Relaxed structures: Fm-3m CaF2(111) on Pnma YF3(101)

4 cells of CaF2(111) on 1 of YF3(101), with [1-21] along [010]; the film is strained by +2.8% and +0.4% in the plane and −1.5% along its normal. The learned potential PET-MAD placed the film on the substrate, for up to three pairs of terminations. DFT then relaxed up to 6 Å on each side of the interface, with the rest of the substrate held and the rest of the film rigid, and the same atoms of each slab alone.

The strained slab of Fm-3m CaF2(111) alone (24 Ca and 48 F atoms), relaxed in r2SCAN+rVV10:
72
Lattice="6.835 0 0 0 7.7075 0 0 0 30.24" pbc="T T F"
F 5.232 0.84 6.637
F 1.821 2.768 6.637
F 5.233 4.694 6.64
F 1.819 6.622 6.636
Ca 0.688 0.84 7.417
Ca 4.105 2.765 7.416
Ca 0.691 4.693 7.417
Ca 4.105 6.621 7.415
F 2.955 0.837 8.185
F 6.378 2.765 8.182
F 2.957 4.694 8.184
F 6.38 6.62 8.183
F 0.708 0.839 9.729
F 4.128 2.765 9.727
F 0.708 4.691 9.729
F 4.128 6.621 9.727
Ca 2.985 0.838 10.488
Ca 6.402 2.764 10.487
Ca 2.986 4.692 10.488
Ca 6.404 6.618 10.487
F 5.26 0.838 11.246
F 1.846 2.764 11.246
F 5.26 4.691 11.246
F 1.846 6.619 11.246
F 3.003 0.838 12.821
F 6.421 2.765 12.821
F 3.003 4.692 12.821
F 6.421 6.619 12.821
Ca 5.277 0.838 13.577
Ca 1.86 2.765 13.577
Ca 5.277 4.692 13.577
Ca 1.86 6.619 13.577
F 0.716 0.836 14.332
F 4.133 2.763 14.332
F 0.716 4.69 14.332
F 4.133 6.617 14.332
F 5.282 0.838 15.906
F 1.864 2.765 15.906
F 5.282 4.692 15.906
F 1.864 6.619 15.906
Ca 0.721 0.838 16.662
Ca 4.138 2.765 16.662
Ca 0.721 4.692 16.662
Ca 4.138 6.619 16.662
F 2.994 0.836 17.417
F 6.412 2.763 17.417
F 2.994 4.69 17.417
F 6.412 6.617 17.417
F 0.738 0.835 18.993
F 4.156 2.762 18.993
F 0.738 4.689 18.993
F 4.156 6.616 18.993
Ca 3.012 0.836 19.752
Ca 6.429 2.763 19.752
Ca 3.012 4.69 19.752
Ca 6.429 6.617 19.752
F 5.293 0.834 20.512
F 1.875 2.761 20.512
F 5.293 4.688 20.512
F 1.875 6.615 20.512
F 3.046 0.834 22.057
F 6.464 2.761 22.057
F 3.046 4.687 22.057
F 6.464 6.614 22.057
Ca 5.317 0.832 22.824
Ca 1.9 2.759 22.824
Ca 5.317 4.686 22.824
Ca 1.9 6.613 22.824
F 0.772 0.833 23.604
F 4.19 2.76 23.604
F 0.772 4.687 23.604
F 4.19 6.614 23.604
